Relaxed structures from a DFT study of F on O's site in amorphous In-Ga-Zn oxide (In:Ga:Zn = 4:1:1)

They can include metastable forms and reference structures, such as a clean host or a free molecule. Learned potentials proposed many of the starting structures, and made any amorphous part.

A periodic cell (FGa12In48O101Zn12, charge +1), relaxed in r2SCAN:
174
Lattice="13.2307 0 0 0 13.2307 0 0 0 13.2307" pbc="T T T"
Ga 2.677 9.971 0.127
In 8.052 0.292 0.28
O 10.983 4.728 0.326
O 0.864 9.795 0.269
O 6.359 12.351 0.32
In 7.285 8.784 0.407
Ga 10.953 2.928 0.462
O 3.428 2.125 0.553
In 9.304 5.956 0.585
Ga 12.948 8.439 0.841
In 12.88 11.383 0.936
In 4.588 5.93 0.959
In 7.118 3.669 1.148
O 11.559 9.659 1.092
O 8.725 10.154 1.097
O 1.05 12.977 1.218
In 1.904 3.452 1.435
F 11.13 7.038 1.397
O 11.374 12.825 1.364
Zn 5.129 11.633 1.64
O 3.72 12.984 1.585
O 3.422 10.412 1.722
O 0.35 5.119 1.862
O 8.429 7.456 1.922
Ga 4.49 1.344 1.97
In 12.772 1.096 2.083
O 6.19 9.841 2.059
O 6.213 2.025 2.17
O 11.056 2.423 2.234
O 8.707 4.522 2.172
O 3.229 4.809 2.195
O 3.599 7.371 2.162
In 10.011 8.867 2.284
Zn 1.934 6.385 2.442
O 0.429 7.709 2.413
O 8.418 13.105 2.404
O 6.011 5.189 2.515
Zn 2.247 11.807 2.569
In 7.615 11.102 2.917
O 0.901 2.413 2.968
In 4.521 8.986 2.956
O 0.385 10.845 3.045
In 10.332 12.488 3.14
In 12.168 6.202 3.232
O 5.874 12.591 3.317
O 3.742 2.25 3.365
In 7.5 6.412 3.464
O 9.626 10.51 3.639
In 10.041 3.552 3.659
In 4.772 4.006 3.735
O 11.375 8.2 3.799
In 7.143 1.061 3.906
O 12.107 0.152 3.964
In 0.073 9.057 4.029
O 10.468 5.485 4.184
O 5.912 7.856 4.332
O 1.94 12.668 4.25
O 3.85 10.234 4.447
In 2.399 1.351 4.564
O 8.583 2.45 4.621
Zn 0.122 3.536 4.614
O 0.253 5.509 4.729
O 8.624 7.844 4.869
In 0.142 11.958 4.935
O 5.982 2.724 5.022
O 6.96 10.786 5.018
O 9.567 12.97 5.049
In 5.082 11.878 5.141
O 3.924 5.17 5.184
O 7.566 5.292 5.191
Zn 4.622 6.857 5.214
O 1.505 8.044 5.185
O 11.555 2.93 5.303
In 10.351 9.231 5.405
O 12.262 10.198 5.598
O 1.272 2.502 5.734
In 11.147 0.885 5.771
Ga 7.582 3.549 5.784
O 6.686 0.141 5.94
O 3.857 0.297 5.941
In 7.13 8.899 5.856
In 9.377 6.145 6.031
Ga 0.958 6.507 6.116
In 2.883 9.419 6.102
In 8.284 12.043 6.347
O 1.486 10.913 6.601
O 10.731 7.564 6.656
O 8.91 10.029 6.738
In 5.336 1.636 6.766
O 3.798 7.677 6.762
O 12.541 12.822 6.756
O 9.373 4.235 6.948
Zn 3.658 4.821 7.019
O 4.375 10.887 6.972
O 1.659 5.084 7.181
In 11.218 3.406 7.448
In 2.758 12.376 7.373
O 3.849 2.958 7.524
O 6.931 3.382 7.536
Zn 12.873 10.806 7.501
O 10.244 1.508 7.557
In 1.677 2.834 7.704
O 0.377 7.229 7.761
O 6.383 8.678 7.847
O 8.182 6.284 8.063
O 1.959 0.824 8.349
O 12.862 2.424 8.277
In 11.714 7.742 8.392
O 8.912 12.23 8.381
Ga 8.182 4.461 8.539
O 12.072 5.155 8.484
In 4.703 7.334 8.591
O 11.518 9.864 8.646
Zn 9.547 10.356 8.598
In 12.991 0.427 8.704
O 5.368 1.089 8.81
O 4.312 5.342 8.802
Ga 0.714 5.538 8.769
In 5.09 10.534 8.868
Ga 9.744 0.553 9.035
Zn 5.377 3.454 8.992
Ga 7.606 7.741 8.978
O 0.361 11.765 9.202
O 3.45 11.954 9.359
Zn 6.896 0.153 9.511
O 1.478 3.822 9.607
O 8.872 8.843 9.639
O 9.648 4.043 9.77
O 4.083 8.937 9.761
In 3.478 0.941 9.885
O 11.284 0.325 10.039
O 8.354 1.26 10.003
O 6.337 11.637 10.037
O 6.961 4.121 10.094
Ga 11.134 5.075 10.109
O 1.629 6.343 10.165
O 10.979 6.945 10.228
O 6.322 7.169 10.202
Zn 2.046 11.074 10.315
O 0.867 9.583 10.44
In 12.325 10.682 10.546
O 4.134 2.987 10.552
In 3.056 4.825 10.623
Ga 9.87 8.199 11.083
O 1.701 1.064 11.232
O 12.324 4.317 11.244
In 0.534 2.775 11.305
In 8.456 2.946 11.274
In 1.402 7.923 11.389
O 10.767 9.712 11.518
In 6.431 5.532 11.627
In 4.859 8.127 11.622
O 4.434 0.418 11.728
O 4.246 6.04 11.771
In 5.332 11.71 11.883
In 11.167 0.321 12.2
O 3.039 11.376 12.174
O 12.493 11.958 12.165
In 5.007 2.361 12.332
O 5.899 9.748 12.317
O 9.407 12.435 12.423
O 8.891 7.6 12.482
O 8.136 4.676 12.603
O 3.025 8.365 12.581
O 7.071 2.023 12.726
O 9.747 1.954 12.708
O 1.522 4.11 12.656
O 13.141 7.265 12.681
Zn 9.976 10.697 12.947
In 2.546 0.175 12.982
O 12.487 1.966 13.051
In 12.952 5.259 13.064
O 5.472 4.223 13.18
O 6.101 7.09 13.22

A periodic cell (FGa12In48O101Zn12, charge +1), relaxed in HSE06:
174
Lattice="13.2307 0 0 0 13.2307 0 0 0 13.2307" pbc="T T T"
Ga 2.692 9.984 0.122
In 8.035 0.299 0.287
O 10.967 4.715 0.278
O 0.886 9.817 0.306
O 6.35 12.356 0.32
In 7.283 8.773 0.403
Ga 10.937 2.918 0.451
O 3.434 2.141 0.558
In 9.294 5.934 0.585
Ga 12.987 8.446 0.858
In 12.867 11.383 0.929
In 4.617 5.93 0.989
In 7.11 3.66 1.137
O 11.583 9.638 1.1
O 8.732 10.123 1.078
O 1.037 12.974 1.198
F 11.13 7.008 1.408
O 11.375 12.808 1.393
In 1.903 3.463 1.476
O 3.711 13.013 1.605
O 3.438 10.429 1.718
Zn 5.126 11.661 1.659
O 0.33 5.138 1.902
O 8.435 7.433 1.93
Ga 4.482 1.374 1.972
In 12.757 1.084 2.084
O 8.724 4.464 2.127
O 6.207 9.839 2.061
O 6.211 2.023 2.179
O 11.073 2.434 2.223
O 3.233 4.826 2.194
O 3.625 7.383 2.163
In 10.02 8.856 2.26
Zn 1.943 6.402 2.434
O 0.442 7.722 2.438
O 8.413 13.088 2.404
O 6.026 5.183 2.531
Zn 2.224 11.818 2.562
In 4.532 9.005 2.946
In 7.619 11.09 2.92
O 0.894 2.392 2.958
O 0.382 10.843 3.061
In 10.324 12.474 3.146
In 12.173 6.207 3.254
O 5.889 12.574 3.335
O 3.738 2.275 3.371
In 7.48 6.443 3.483
In 10.03 3.541 3.638
O 9.617 10.496 3.617
In 4.787 4.01 3.747
O 11.371 8.202 3.793
In 7.139 1.053 3.903
O 12.092 0.142 3.969
In 0.061 9.063 4.038
O 10.482 5.454 4.179
O 1.91 12.688 4.248
O 5.922 7.863 4.328
In 2.394 1.355 4.546
O 3.875 10.223 4.46
O 8.578 2.442 4.604
Zn 0.119 3.539 4.64
O 0.223 5.522 4.772
O 8.625 7.831 4.882
In 0.129 11.958 4.932
O 5.985 2.715 5.028
O 6.969 10.781 5.027
O 9.571 12.958 5.051
O 3.976 5.188 5.18
O 7.604 5.27 5.164
Zn 4.612 6.898 5.229
O 1.468 8.07 5.229
In 5.098 11.869 5.152
O 11.558 2.904 5.301
In 10.351 9.218 5.395
O 12.251 10.203 5.593
O 1.349 2.56 5.722
In 11.142 0.871 5.77
Ga 7.59 3.538 5.779
O 6.686 0.133 5.936
O 3.855 0.286 5.927
In 7.149 8.9 5.851
In 9.394 6.122 6.017
Ga 0.93 6.522 6.147
In 2.871 9.442 6.098
In 8.289 12.042 6.341
O 10.721 7.556 6.65
O 1.492 10.932 6.61
In 5.32 1.622 6.749
O 8.928 10.037 6.718
O 3.796 7.723 6.763
O 12.542 12.821 6.753
O 9.398 4.229 6.952
Zn 3.643 4.808 6.995
O 4.373 10.905 6.982
O 1.659 5.103 7.2
In 11.232 3.391 7.429
In 2.759 12.394 7.367
O 3.856 2.956 7.521
O 6.959 3.374 7.531
Zn 12.865 10.814 7.502
O 10.258 1.501 7.552
In 1.684 2.826 7.709
O 0.329 7.211 7.79
O 6.411 8.634 7.814
O 8.206 6.263 8.061
O 12.88 2.403 8.225
O 1.962 0.824 8.359
In 11.675 7.738 8.392
O 8.909 12.232 8.368
Ga 8.204 4.451 8.539
O 12.07 5.11 8.493
In 4.737 7.357 8.563
Zn 9.544 10.348 8.588
In 12.975 0.426 8.698
O 4.348 5.369 8.748
O 11.52 9.852 8.651
O 5.352 1.088 8.79
Ga 0.695 5.523 8.782
In 5.043 10.568 8.884
Ga 9.729 0.56 9.027
Zn 5.408 3.425 8.971
Ga 7.62 7.716 8.963
O 0.323 11.771 9.228
O 3.419 11.964 9.354
Zn 6.879 0.165 9.512
O 1.494 3.815 9.614
O 8.881 8.82 9.624
O 4.12 8.933 9.747
O 9.642 4.042 9.798
In 3.475 0.947 9.895
O 11.272 0.36 10.028
O 8.344 1.265 9.999
O 6.297 11.652 10.041
O 6.964 4.118 10.092
Ga 11.139 5.056 10.118
O 1.638 6.338 10.156
O 10.971 6.93 10.22
O 6.338 7.167 10.194
Zn 2.014 11.109 10.337
O 4.147 2.996 10.54
In 3.12 4.856 10.504
O 0.869 9.59 10.494
In 12.316 10.649 10.556
Ga 9.859 8.178 11.083
O 12.366 4.345 11.242
O 1.719 1.086 11.257
In 0.559 2.796 11.345
In 8.439 2.946 11.279
In 1.417 7.906 11.383
O 10.744 9.696 11.507
In 6.424 5.531 11.616
In 4.874 8.125 11.61
O 4.44 0.433 11.727
O 4.264 6.039 11.717
In 5.333 11.713 11.896
In 11.143 0.33 12.174
O 3.051 11.399 12.186
O 12.413 11.928 12.17
In 4.99 2.383 12.329
O 5.902 9.745 12.315
O 9.39 12.459 12.435
O 8.89 7.58 12.486
O 3.037 8.393 12.547
O 8.109 4.678 12.597
O 7.046 2.025 12.732
O 9.714 1.957 12.711
O 1.459 4.08 12.747
O 13.201 7.257 12.716
Zn 9.956 10.71 12.919
In 2.559 0.192 12.997
O 12.444 1.937 13.017
In 12.937 5.262 13.1
O 5.464 4.234 13.19
O 6.087 7.092 13.216

A periodic cell (FGa12In48O101Zn12, charge -1), relaxed in r2SCAN:
174
Lattice="13.2307 0 0 0 13.2307 0 0 0 13.2307" pbc="T T T"
O 5.913 7.135 0.008
Ga 2.67 10.076 0.108
O 11.07 4.763 0.186
O 2.102 6.469 0.242
In 8.067 0.381 0.307
O 6.37 12.417 0.343
In 7.256 8.724 0.436
O 0.895 9.704 0.369
Ga 10.949 2.976 0.477
O 3.44 2.131 0.552
In 4.179 5.937 0.552
In 9.33 5.884 0.61
Ga 12.895 8.275 0.706
In 12.875 11.296 0.987
In 7.059 3.734 1.123
O 11.547 9.566 1.071
O 8.71 10.108 1.121
O 1.034 12.946 1.212
O 11.388 12.764 1.422
F 11.007 6.968 1.507
In 1.904 3.478 1.576
Zn 5.125 11.685 1.639
O 3.694 13.004 1.612
O 3.42 10.445 1.721
O 8.895 4.21 1.948
O 8.374 7.392 1.937
Ga 4.485 1.363 1.963
O 0.284 5.06 2.035
O 6.169 9.876 2.035
In 12.787 1.058 2.102
O 6.211 2.03 2.137
O 11.16 2.431 2.233
O 3.343 4.813 2.161
Zn 1.873 6.498 2.242
In 9.984 8.818 2.304
O 0.29 7.715 2.416
O 8.439 13.124 2.428
O 6.142 5.153 2.498
Zn 2.247 11.825 2.615
In 7.624 11.114 2.894
O 0.908 2.362 3.05
O 3.441 7.372 2.993
In 4.509 9.079 2.972
O 0.37 10.863 3.087
In 10.342 12.478 3.193
In 12.165 6.189 3.311
O 5.885 12.617 3.309
O 3.742 2.267 3.364
In 7.321 6.543 3.542
In 10.05 3.506 3.638
In 4.812 4.04 3.645
O 9.614 10.505 3.643
In 7.137 1.084 3.885
O 11.309 8.197 3.859
O 12.105 0.159 4.018
In 0.007 9.06 4.015
O 10.429 5.447 4.166
O 1.899 12.715 4.274
O 5.839 7.895 4.371
O 3.794 10.373 4.427
In 2.384 1.397 4.575
O 8.607 2.414 4.64
Zn 0.095 3.553 4.665
Zn 4.11 6.929 4.795
O 0.109 5.51 4.922
O 8.588 7.863 4.882
O 5.999 2.709 4.994
O 6.96 10.804 4.998
In 0.133 11.962 4.987
O 7.633 5.26 5.143
In 5.092 11.925 5.138
O 9.602 12.937 5.109
O 4.03 5.109 5.17
O 11.55 2.913 5.35
O 1.363 8.107 5.289
In 10.311 9.249 5.436
O 12.221 10.228 5.626
In 11.157 0.877 5.838
O 1.29 2.557 5.776
Ga 7.586 3.54 5.762
In 7.058 8.904 5.824
O 3.847 0.327 5.938
O 6.682 0.142 5.952
In 9.393 6.127 5.989
In 2.849 9.461 6.053
Ga 0.889 6.549 6.217
In 8.271 12.043 6.37
O 3.764 7.703 6.61
O 1.472 10.943 6.62
In 5.326 1.663 6.744
O 10.7 7.568 6.674
O 8.88 10.038 6.772
O 12.548 12.817 6.842
O 4.391 10.918 6.95
O 9.402 4.236 6.978
Zn 3.663 4.818 6.951
O 1.675 5.149 7.268
In 2.77 12.387 7.371
O 3.841 2.968 7.545
O 6.954 3.363 7.519
In 11.238 3.406 7.5
Zn 12.856 10.788 7.539
O 10.224 1.528 7.593
In 1.658 2.858 7.748
O 6.398 8.693 7.815
O 0.33 7.26 7.864
O 8.2 6.279 8.032
O 12.862 2.38 8.343
O 1.956 0.818 8.353
In 4.71 7.387 8.42
In 11.643 7.714 8.435
O 8.943 12.239 8.399
Ga 8.215 4.461 8.533
O 12.056 5.162 8.526
Zn 9.576 10.376 8.621
O 4.396 5.39 8.682
O 11.529 9.839 8.701
In 13.045 0.37 8.809
O 5.353 1.075 8.78
In 5.119 10.606 8.839
Ga 0.689 5.581 8.864
Ga 7.635 7.749 8.918
Zn 5.418 3.448 8.956
Ga 9.768 0.556 9.068
O 0.387 11.657 9.28
O 3.425 11.924 9.363
Zn 6.898 0.217 9.512
O 1.483 3.835 9.634
O 8.881 8.846 9.62
O 4.136 8.971 9.634
O 9.679 4.044 9.817
In 3.468 0.931 9.888
O 8.373 1.272 10.028
O 6.351 11.696 10.023
O 11.301 0.334 10.08
O 6.985 4.135 10.061
Ga 11.154 5.084 10.191
O 1.65 6.391 10.227
O 6.385 7.196 10.157
O 10.927 6.946 10.281
Zn 2.094 10.904 10.328
In 3.138 4.882 10.403
O 4.145 3.005 10.496
In 12.404 10.52 10.641
O 0.94 9.414 10.707
Ga 9.794 8.189 11.114
O 1.68 1.069 11.211
O 12.506 4.513 11.234
In 8.454 2.967 11.298
In 0.496 2.791 11.358
O 4.308 6.109 11.533
In 4.987 8.234 11.478
O 10.718 9.683 11.542
In 6.448 5.583 11.59
O 4.457 0.447 11.707
In 1.505 7.723 11.795
In 5.384 11.749 11.895
In 11.164 0.286 12.238
O 6.09 9.805 12.223
O 3.041 11.475 12.18
O 12.439 11.862 12.22
In 4.976 2.401 12.308
O 8.819 7.554 12.5
O 3.257 8.633 12.464
O 9.392 12.438 12.483
O 8.1 4.719 12.573
O 7.032 2.063 12.697
O 9.701 1.966 12.769
O 1.374 3.902 12.853
In 2.527 0.224 12.986
O 12.404 1.904 12.99
Zn 9.972 10.692 12.986
O 5.414 4.284 13.099
In 13.134 5.452 13.155

A periodic cell (FGa12In48O101Zn12, charge -1), relaxed in HSE06:
174
Lattice="13.2307 0 0 0 13.2307 0 0 0 13.2307" pbc="T T T"
O 5.898 7.131 0.003
Ga 2.68 10.078 0.107
O 11.062 4.755 0.178
In 8.052 0.372 0.311
O 2.166 6.521 0.251
O 6.359 12.414 0.343
In 7.247 8.71 0.44
O 0.907 9.717 0.39
O 3.443 2.154 0.544
Ga 10.954 2.967 0.458
In 4.18 5.9 0.497
In 9.327 5.873 0.606
Ga 12.918 8.285 0.726
In 12.87 11.3 0.981
In 7.061 3.725 1.125
O 11.559 9.559 1.071
O 8.708 10.082 1.107
O 1.022 12.95 1.2
O 11.4 12.758 1.449
F 11.007 6.956 1.509
In 1.891 3.53 1.612
O 3.689 13.037 1.633
O 3.436 10.456 1.715
Zn 5.12 11.711 1.662
O 8.895 4.204 1.934
O 8.379 7.38 1.94
Ga 4.469 1.405 1.958
O 0.291 5.097 2.041
O 6.176 9.869 2.046
In 12.783 1.049 2.125
O 6.208 2.024 2.139
O 11.175 2.439 2.217
O 3.364 4.842 2.158
Zn 1.9 6.549 2.232
In 9.988 8.814 2.285
O 0.289 7.731 2.435
O 8.433 13.106 2.423
O 6.171 5.126 2.517
Zn 2.233 11.837 2.61
In 7.623 11.1 2.899
O 0.906 2.364 3.037
In 4.517 9.095 2.985
O 3.379 7.454 3.101
O 0.37 10.862 3.096
In 10.331 12.465 3.192
In 12.18 6.198 3.323
O 5.907 12.597 3.331
O 3.737 2.299 3.367
In 7.331 6.534 3.545
In 10.045 3.5 3.613
O 9.603 10.496 3.623
In 4.822 4.051 3.65
O 11.305 8.203 3.848
In 7.132 1.077 3.881
O 12.087 0.148 4.023
In 13.226 9.069 4.021
O 10.468 5.414 4.17
O 1.863 12.746 4.263
O 5.866 7.896 4.354
O 3.814 10.388 4.442
In 2.385 1.405 4.56
O 8.603 2.414 4.609
Zn 0.097 3.565 4.705
Zn 4.132 6.95 4.825
O 0.109 5.531 4.94
O 8.603 7.838 4.89
O 6.004 2.686 4.997
O 6.966 10.79 5.01
In 0.122 11.963 4.982
O 7.674 5.24 5.127
O 9.593 12.933 5.102
O 4.151 5.131 5.198
In 5.111 11.921 5.157
O 1.304 8.149 5.349
O 11.563 2.885 5.354
In 10.313 9.228 5.428
O 12.204 10.238 5.615
In 11.144 0.863 5.833
O 1.379 2.626 5.764
Ga 7.586 3.527 5.752
In 7.082 8.889 5.808
O 3.842 0.321 5.928
O 6.682 0.129 5.956
In 9.414 6.101 5.985
In 2.831 9.485 6.036
Ga 0.864 6.569 6.247
In 8.274 12.033 6.358
O 3.745 7.749 6.609
O 1.474 10.97 6.619
In 5.316 1.651 6.736
O 10.7 7.554 6.671
O 8.9 10.04 6.748
O 12.541 12.816 6.832
Zn 3.64 4.802 6.937
O 9.427 4.22 6.979
O 4.386 10.937 6.967
O 1.675 5.17 7.28
In 2.771 12.403 7.37
O 6.974 3.349 7.512
In 11.25 3.384 7.485
Zn 12.845 10.795 7.534
O 10.239 1.512 7.592
O 3.85 2.966 7.55
In 1.666 2.845 7.756
O 6.43 8.616 7.771
O 0.287 7.237 7.9
O 8.233 6.245 8.04
O 12.878 2.358 8.29
O 1.957 0.815 8.369
In 4.733 7.397 8.375
In 11.613 7.719 8.439
O 8.926 12.234 8.385
Ga 8.236 4.437 8.531
O 12.06 5.111 8.534
O 4.412 5.413 8.649
Zn 9.561 10.361 8.608
O 11.523 9.833 8.699
In 13.021 0.367 8.79
O 5.331 1.056 8.763
Zn 5.433 3.441 8.941
Ga 0.676 5.565 8.878
Ga 7.644 7.71 8.907
In 5.058 10.639 8.864
Ga 9.749 0.55 9.059
O 0.346 11.669 9.299
O 3.382 11.926 9.368
Zn 6.878 0.213 9.512
O 1.494 3.826 9.635
O 8.885 8.816 9.603
O 4.191 8.948 9.615
O 9.676 4.03 9.838
In 3.464 0.939 9.901
O 8.36 1.265 10.024
O 6.31 11.697 10.036
O 11.285 0.341 10.065
O 6.992 4.12 10.06
Ga 11.157 5.064 10.188
O 1.651 6.372 10.236
O 6.412 7.184 10.171
In 3.166 4.894 10.337
O 10.917 6.928 10.267
Zn 2.046 10.937 10.365
O 4.157 3.011 10.491
In 12.377 10.505 10.643
O 0.909 9.419 10.733
Ga 9.782 8.168 11.108
O 1.707 1.109 11.246
O 12.515 4.521 11.237
In 8.447 2.956 11.302
In 0.52 2.819 11.398
O 4.325 6.087 11.508
In 5.002 8.219 11.47
O 10.695 9.668 11.529
In 6.46 5.572 11.578
O 4.466 0.451 11.702
In 1.516 7.716 11.782
In 5.377 11.742 11.912
In 11.152 0.293 12.213
O 6.075 9.795 12.237
O 3.034 11.503 12.204
O 12.378 11.84 12.225
In 4.978 2.402 12.299
O 3.247 8.688 12.371
O 8.819 7.537 12.501
O 9.389 12.456 12.499
O 8.091 4.711 12.574
O 7.028 2.052 12.704
O 9.695 1.969 12.762
O 12.388 1.898 12.948
O 1.331 3.932 12.91
In 2.535 0.244 13.005
Zn 9.958 10.696 12.967
O 5.429 4.273 13.093
In 13.099 5.478 13.168
